Relaxed structures from a DFT study of the aqueous cleavage of the Si-Ge bond of SiH(GeH3)(OH)-GeH3 (a cluster model of SiGe) by HF2⁻; 3 further explicit waters

They can include metastable forms and fragments. Learned potentials proposed many of the starting structures.

The reactants' complex (2 F, 2 Ge, 15 H, 4 O and 1 Si atoms, charge -1, singlet), relaxed in B3LYP-D4 in a continuum of water:
24
pbc="F F F"
O -0.754 1.897 -1.619
Si 0.284 0.781 -2.265
Ge 2.584 1.29 -1.811
Ge -0.187 -1.444 -1.509
F 0.602 -1.544 3.092
F -1.552 -2.225 2.759
O -1.322 1.6 0.943
O 1.095 0.83 2.003
O -2.908 -0.656 1.099
H -0.977 1.809 -0.643
H 0.091 0.842 -3.739
H 2.934 2.756 -2.155
H 3.515 0.375 -2.641
H 2.946 1.071 -0.324
H 0.213 -1.64 -0.033
H -1.689 -1.789 -1.641
H 0.607 -2.469 -2.351
H -0.472 -1.888 2.925
H -1.898 0.8 1.006
H -0.463 1.329 1.352
H 1.689 0.702 1.246
H 0.954 -0.073 2.38
H -2.878 -1.082 0.228
H -2.415 -1.272 1.697

The products' complex (2 F, 2 Ge, 15 H, 4 O and 1 Si atoms, charge -1, singlet), relaxed in B3LYP-D4 in a continuum of water:
24
pbc="F F F"
O -0.928 -1.402 -0.315
Si -2.146 -0.346 -0.845
Ge -1.52 1.692 -1.952
Ge 1.811 -1.627 2.479
F -2.162 -1.162 -2.376
F -2.131 0.481 0.747
O 2.092 1.288 -0.307
O 0.105 1.72 1.636
O 1.415 -1.07 -1.714
H -0.658 -1.257 0.605
H -3.561 -0.719 -0.593
H -2.699 2.255 -2.79
H -0.37 1.473 -2.968
H -1.073 2.851 -1.027
H 2.447 -0.302 2.933
H 2.307 -1.989 1.071
H 2.19 -2.746 3.465
H 0.565 -1.261 -1.25
H 1.378 1.403 0.358
H 0.279 -1.472 2.461
H -0.723 1.275 1.35
H 0.373 1.249 2.439
H 1.152 -0.809 -2.609
H 1.857 0.473 -0.8

An intermediate (2 F, 2 Ge, 15 H, 4 O and 1 Si atoms, charge -1, singlet), relaxed in B3LYP-D4 in a continuum of water:
24
pbc="F F F"
O 0.377 0.456 0.78
Si -1.489 0.27 0.997
Ge -1.895 2.503 0.207
Ge -1.562 -1.498 -0.633
F -3.231 0.088 1.329
F 1.444 2.085 2.156
O 1.256 0.614 -1.846
O 2.627 -1.741 -1.428
O 1.952 -1.706 1.235
H 2.181 -2.502 -1.829
H -1.196 0.001 2.429
H -3.157 2.59 -0.691
H -0.728 3.101 -0.62
H -2.148 3.503 1.367
H -1.435 -0.936 -2.074
H -2.886 -2.304 -0.612
H -0.416 -2.531 -0.495
H 1.355 -0.916 1.15
H 0.456 0.417 -2.358
H 1.741 -0.247 -1.797
H 2.428 -1.811 -0.46
H 0.973 1.375 1.541
H 2.68 -1.413 1.803
H 0.673 0.604 -0.151

An intermediate (2 F, 2 Ge, 15 H, 4 O and 1 Si atoms, charge -1, singlet), relaxed in B3LYP-D4 in a continuum of water:
24
pbc="F F F"
O 1.24 0.315 0.903
Si 0.732 1.842 1.236
Ge 0.591 3.303 -0.647
Ge -2.059 0.637 -0.699
F 1.944 2.447 2.175
F 0.672 -3.27 -1.277
O 1.221 -0.589 -1.574
O 0.334 -1.776 2.416
O -1.002 -2.898 0.392
H -0.525 -2.521 1.187
H -0.41 1.826 2.171
H 0.63 2.536 -1.98
H -0.703 4.136 -0.584
H 1.788 4.288 -0.635
H -1.348 0.125 -2.058
H -2.538 -0.857 -0.3
H -3.442 0.951 -1.458
H -0.067 -3.119 -0.557
H 1.125 -1.564 -1.525
H 1.252 -0.026 -0.044
H 0.734 -1.018 1.923
H 1.085 -2.311 2.715
H -1.592 -2.173 0.086
H 0.339 -0.281 -1.867

An intermediate (2 F, 2 Ge, 15 H, 4 O and 1 Si atoms, charge -1, singlet), relaxed in B3LYP-D4 in a continuum of water:
24
pbc="F F F"
O -1.851 -0.51 -0.582
Si -2.504 0.503 -1.645
Ge -1.361 2.603 -1.642
Ge 3.596 -1.405 2.492
F -2.981 -2.348 0.436
F -2.334 -0.102 -3.165
O 1.742 0.164 0.411
O -0.541 0.686 1.463
O 0.59 -1.481 -1.191
H -2.498 -1.544 -0.018
H -3.978 0.627 -1.485
H -1.918 3.575 -2.705
H 0.143 2.399 -1.922
H -1.493 3.286 -0.263
H 4.767 -2.358 1.984
H 2.969 -2.445 3.522
H 4.474 -0.617 3.562
H -0.341 -1.164 -1.02
H 0.888 0.452 0.906
H 2.354 -0.359 1.1
H -0.783 1.626 1.432
H -1.085 0.254 0.749
H 0.748 -1.327 -2.136
H 1.395 -0.514 -0.279

An intermediate (2 F, 2 Ge, 15 H, 4 O and 1 Si atoms, charge -1, singlet), relaxed in B3LYP-D4 in a continuum of water:
24
pbc="F F F"
O -0.983 -1.226 2.267
Si -2.115 -0.099 1.653
Ge -2.103 0.311 -0.711
Ge 2.137 1.697 -2.038
F -0.925 1.173 1.935
F -3.285 -1.381 1.415
O 1.705 1.262 1.28
O 1.393 -1.244 1.259
O 1.05 -1.816 -1.237
H 0.465 -1.289 1.686
H -3.028 0.568 2.614
H -1.89 -1.007 -1.503
H -3.462 0.867 -1.209
H -1.018 1.297 -1.206
H 3.47 1.915 -2.901
H 1.197 2.507 -3.05
H 1.81 0.276 -2.73
H 1.341 -1.035 -1.757
H 1.838 1.518 0.323
H 0.754 1.426 1.466
H 1.624 -0.224 1.266
H 1.269 -1.496 0.275
H -1.336 -2.129 2.303
H 0.093 -1.871 -1.4
